Relaxed structures from a DFT study of CHF3 adsorbed on bare Rh(111)

They can include metastable forms and reference structures, such as a clean host or a free molecule. Learned potentials proposed many of the starting structures, and made any amorphous part.

A slab (CF3HRh64), relaxed in r2SCAN+rVV10 with the first 32 atoms held:
69
Lattice="10.7142 0 0 -5.3571 9.2788 0 0 0 23" pbc="T T F"
Rh 0 1.546 5
Rh 2.679 1.546 5
Rh 5.357 1.546 5
Rh 8.036 1.546 5
Rh -1.339 3.866 5
Rh 1.339 3.866 5
Rh 4.018 3.866 5
Rh 6.696 3.866 5
Rh -2.679 6.186 5
Rh 0 6.186 5
Rh 2.679 6.186 5
Rh 5.357 6.186 5
Rh -4.018 8.506 5
Rh -1.339 8.506 5
Rh 1.339 8.506 5
Rh 4.018 8.506 5
Rh 1.339 0.773 7.187
Rh 4.018 0.773 7.187
Rh 6.696 0.773 7.187
Rh 9.375 0.773 7.187
Rh 0 3.093 7.187
Rh 2.679 3.093 7.187
Rh 5.357 3.093 7.187
Rh 8.036 3.093 7.187
Rh -1.339 5.413 7.187
Rh 1.339 5.413 7.187
Rh 4.018 5.413 7.187
Rh 6.696 5.413 7.187
Rh -2.679 7.732 7.187
Rh 0 7.732 7.187
Rh 2.679 7.732 7.187
Rh 5.357 7.732 7.187
Rh 2.673 0.003 9.336
Rh 5.353 0.002 9.339
Rh 8.03 0.002 9.338
Rh 10.71 0.003 9.337
Rh 1.334 2.322 9.336
Rh 4.013 2.322 9.337
Rh 6.691 2.322 9.337
Rh 9.37 2.322 9.336
Rh -0.005 4.643 9.338
Rh 2.673 4.641 9.335
Rh 5.352 4.642 9.338
Rh 8.031 4.642 9.337
Rh -1.343 6.962 9.339
Rh 1.334 6.962 9.339
Rh 4.014 6.963 9.335
Rh 6.691 6.962 9.337
Rh -0.008 1.551 11.491
Rh 2.671 1.551 11.491
Rh 5.349 1.553 11.491
Rh 8.029 1.552 11.491
Rh -1.348 3.869 11.49
Rh 1.333 3.869 11.491
Rh 4.01 3.871 11.492
Rh 6.689 3.87 11.492
Rh -2.689 6.189 11.491
Rh -0.01 6.188 11.496
Rh 2.676 6.187 11.485
Rh 5.349 6.191 11.492
Rh -4.026 8.51 11.491
Rh -1.35 8.511 11.489
Rh 1.333 8.513 11.496
Rh 4.012 8.509 11.491
H 2.16 6.465 14.265
F 0.164 6.364 14.462
F 1.256 8.244 14.484
C 1.332 6.94 14.801
F 1.48 6.838 16.12

A slab (CF3HRh64), relaxed in r2SCAN+rVV10 with the first 32 atoms held:
69
Lattice="10.7142 0 0 -5.3571 9.2788 0 0 0 23" pbc="T T F"
Rh 0 1.546 5
Rh 2.679 1.546 5
Rh 5.357 1.546 5
Rh 8.036 1.546 5
Rh -1.339 3.866 5
Rh 1.339 3.866 5
Rh 4.018 3.866 5
Rh 6.696 3.866 5
Rh -2.679 6.186 5
Rh 0 6.186 5
Rh 2.679 6.186 5
Rh 5.357 6.186 5
Rh -4.018 8.506 5
Rh -1.339 8.506 5
Rh 1.339 8.506 5
Rh 4.018 8.506 5
Rh 1.339 0.773 7.187
Rh 4.018 0.773 7.187
Rh 6.696 0.773 7.187
Rh 9.375 0.773 7.187
Rh 0 3.093 7.187
Rh 2.679 3.093 7.187
Rh 5.357 3.093 7.187
Rh 8.036 3.093 7.187
Rh -1.339 5.413 7.187
Rh 1.339 5.413 7.187
Rh 4.018 5.413 7.187
Rh 6.696 5.413 7.187
Rh -2.679 7.732 7.187
Rh 0 7.732 7.187
Rh 2.679 7.732 7.187
Rh 5.357 7.732 7.187
Rh 2.674 0.003 9.337
Rh 5.352 0.003 9.337
Rh 8.031 0.003 9.338
Rh 10.709 0.003 9.337
Rh 1.335 2.323 9.338
Rh 4.013 2.322 9.337
Rh 6.692 2.322 9.337
Rh 9.37 2.322 9.338
Rh -0.004 4.641 9.337
Rh 2.673 4.642 9.34
Rh 5.352 4.642 9.337
Rh 8.031 4.642 9.337
Rh -1.345 6.963 9.334
Rh 1.336 6.962 9.337
Rh 4.013 6.962 9.338
Rh 6.691 6.962 9.337
Rh -0.008 1.55 11.491
Rh 2.672 1.549 11.491
Rh 5.35 1.55 11.491
Rh 8.028 1.551 11.492
Rh -1.349 3.87 11.491
Rh 1.33 3.868 11.496
Rh 4.014 3.869 11.489
Rh 6.69 3.871 11.491
Rh -2.685 6.19 11.492
Rh -0.012 6.193 11.485
Rh 2.672 6.193 11.496
Rh 5.352 6.19 11.491
Rh -4.025 8.51 11.492
Rh -1.347 8.509 11.492
Rh 1.331 8.512 11.491
Rh 4.011 8.511 11.491
H 0.475 5.934 14.26
F 1.368 4.149 14.479
F 2.47 6.023 14.472
C 1.297 5.453 14.8
F 1.139 5.551 16.119

A slab (CF3HRh64), relaxed in r2SCAN+rVV10 with the first 32 atoms held:
69
Lattice="10.7142 0 0 -5.3571 9.2788 0 0 0 23" pbc="T T F"
Rh 0 1.546 5
Rh 2.679 1.546 5
Rh 5.357 1.546 5
Rh 8.036 1.546 5
Rh -1.339 3.866 5
Rh 1.339 3.866 5
Rh 4.018 3.866 5
Rh 6.696 3.866 5
Rh -2.679 6.186 5
Rh 0 6.186 5
Rh 2.679 6.186 5
Rh 5.357 6.186 5
Rh -4.018 8.506 5
Rh -1.339 8.506 5
Rh 1.339 8.506 5
Rh 4.018 8.506 5
Rh 1.339 0.773 7.187
Rh 4.018 0.773 7.187
Rh 6.696 0.773 7.187
Rh 9.375 0.773 7.187
Rh 0 3.093 7.187
Rh 2.679 3.093 7.187
Rh 5.357 3.093 7.187
Rh 8.036 3.093 7.187
Rh -1.339 5.413 7.187
Rh 1.339 5.413 7.187
Rh 4.018 5.413 7.187
Rh 6.696 5.413 7.187
Rh -2.679 7.732 7.187
Rh 0 7.732 7.187
Rh 2.679 7.732 7.187
Rh 5.357 7.732 7.187
Rh 2.674 0.003 9.338
Rh 5.352 0.003 9.338
Rh 8.031 0.003 9.338
Rh 10.71 0.002 9.337
Rh 1.335 2.322 9.34
Rh 4.012 2.321 9.338
Rh 6.692 2.323 9.336
Rh 9.37 2.322 9.336
Rh -0.004 4.642 9.338
Rh 2.673 4.642 9.338
Rh 5.354 4.643 9.334
Rh 8.031 4.642 9.337
Rh -1.344 6.962 9.337
Rh 1.334 6.962 9.338
Rh 4.013 6.962 9.337
Rh 6.692 6.961 9.337
Rh -0.011 1.549 11.489
Rh 2.673 1.548 11.496
Rh 5.352 1.551 11.491
Rh 8.028 1.551 11.491
Rh -1.349 3.87 11.491
Rh 1.331 3.873 11.497
Rh 4.015 3.873 11.485
Rh 6.688 3.871 11.492
Rh -2.686 6.19 11.492
Rh -0.008 6.192 11.491
Rh 2.672 6.191 11.491
Rh 5.349 6.189 11.492
Rh -4.026 8.508 11.491
Rh -1.346 8.508 11.491
Rh 1.332 8.51 11.492
Rh 4.01 8.509 11.492
H 3.515 3.574 14.256
F 2.603 1.798 14.472
F 1.523 3.685 14.473
C 2.69 3.1 14.797
F 2.852 3.192 16.115

A slab (CF3HRh64), relaxed in rev-vdW-DF2 with the first 32 atoms held:
69
Lattice="10.7806 0 0 -5.3903 9.3363 0 0 0 23.1426" pbc="T T F"
Rh 0 1.556 5.031
Rh 2.696 1.556 5.031
Rh 5.39 1.556 5.031
Rh 8.086 1.556 5.031
Rh -1.347 3.89 5.031
Rh 1.347 3.89 5.031
Rh 4.043 3.89 5.031
Rh 6.737 3.89 5.031
Rh -2.696 6.224 5.031
Rh 0 6.224 5.031
Rh 2.696 6.224 5.031
Rh 5.39 6.224 5.031
Rh -4.043 8.559 5.031
Rh -1.347 8.559 5.031
Rh 1.347 8.559 5.031
Rh 4.043 8.559 5.031
Rh 1.347 0.778 7.232
Rh 4.043 0.778 7.232
Rh 6.737 0.778 7.232
Rh 9.433 0.778 7.232
Rh 0 3.112 7.232
Rh 2.696 3.112 7.232
Rh 5.39 3.112 7.232
Rh 8.086 3.112 7.232
Rh -1.347 5.447 7.232
Rh 1.347 5.447 7.232
Rh 4.043 5.447 7.232
Rh 6.738 5.447 7.232
Rh -2.696 7.78 7.232
Rh 0 7.78 7.232
Rh 2.696 7.78 7.232
Rh 5.39 7.78 7.232
Rh 2.689 0.004 9.398
Rh 5.385 0.003 9.398
Rh 8.08 0.003 9.398
Rh 10.775 0.004 9.398
Rh 1.342 2.337 9.397
Rh 4.037 2.337 9.398
Rh 6.732 2.337 9.398
Rh 9.427 2.337 9.397
Rh -0.006 4.672 9.398
Rh 2.689 4.671 9.396
Rh 5.384 4.672 9.398
Rh 8.08 4.672 9.398
Rh -1.353 7.006 9.398
Rh 1.341 7.006 9.398
Rh 4.038 7.006 9.396
Rh 6.732 7.006 9.398
Rh -0.008 1.561 11.564
Rh 2.687 1.561 11.564
Rh 5.382 1.562 11.563
Rh 8.078 1.561 11.563
Rh -1.356 3.894 11.563
Rh 1.34 3.895 11.564
Rh 4.034 3.895 11.564
Rh 6.73 3.895 11.564
Rh -2.704 6.229 11.563
Rh -0.009 6.228 11.565
Rh 2.69 6.227 11.559
Rh 5.382 6.229 11.565
Rh -4.051 8.563 11.564
Rh -1.356 8.563 11.563
Rh 1.34 8.565 11.565
Rh 4.035 8.562 11.564
H 2.168 6.541 14.472
F 0.187 6.412 14.849
F 1.276 8.313 14.852
C 1.384 6.988 15.105
F 1.664 6.825 16.41

A slab (CF3HRh64), relaxed in vdW-DF2 with the first 32 atoms held:
69
Lattice="11.1738 0 0 -5.5869 9.6768 0 0 0 23.9867" pbc="T T F"
Rh 0 1.612 5.214
Rh 2.794 1.612 5.214
Rh 5.587 1.612 5.214
Rh 8.381 1.612 5.214
Rh -1.396 4.032 5.214
Rh 1.396 4.032 5.214
Rh 4.19 4.032 5.214
Rh 6.983 4.032 5.214
Rh -2.794 6.451 5.214
Rh 0 6.451 5.214
Rh 2.794 6.451 5.214
Rh 5.587 6.451 5.214
Rh -4.19 8.871 5.214
Rh -1.396 8.871 5.214
Rh 1.396 8.871 5.214
Rh 4.19 8.871 5.214
Rh 1.396 0.806 7.495
Rh 4.19 0.806 7.495
Rh 6.983 0.806 7.495
Rh 9.777 0.806 7.495
Rh 0 3.226 7.495
Rh 2.794 3.226 7.495
Rh 5.587 3.226 7.495
Rh 8.381 3.226 7.495
Rh -1.396 5.645 7.495
Rh 1.396 5.645 7.495
Rh 4.19 5.645 7.495
Rh 6.983 5.645 7.495
Rh -2.794 8.064 7.495
Rh 0 8.064 7.495
Rh 2.794 8.064 7.495
Rh 5.587 8.064 7.495
Rh 2.788 0.003 9.736
Rh 5.581 0.003 9.737
Rh 8.375 0.003 9.737
Rh 11.168 0.004 9.736
Rh 1.391 2.422 9.736
Rh 4.185 2.422 9.737
Rh 6.978 2.422 9.737
Rh 9.772 2.422 9.736
Rh -0.006 4.842 9.737
Rh 2.788 4.841 9.735
Rh 5.581 4.842 9.737
Rh 8.375 4.842 9.737
Rh -1.402 7.261 9.737
Rh 1.391 7.261 9.737
Rh 4.185 7.262 9.735
Rh 6.978 7.261 9.737
Rh -0.008 1.617 11.984
Rh 2.785 1.618 11.984
Rh 5.579 1.619 11.984
Rh 8.373 1.618 11.984
Rh -1.405 4.036 11.984
Rh 1.39 4.037 11.984
Rh 4.181 4.037 11.985
Rh 6.975 4.037 11.984
Rh -2.803 6.455 11.984
Rh -0.01 6.454 11.984
Rh 2.789 6.454 11.98
Rh 5.578 6.456 11.985
Rh -4.199 8.875 11.985
Rh -1.406 8.876 11.983
Rh 1.39 8.877 11.984
Rh 4.183 8.874 11.984
H 2.213 6.792 15.103
F 0.202 6.666 15.319
F 1.305 8.591 15.317
C 1.393 7.263 15.644
F 1.571 7.162 16.99
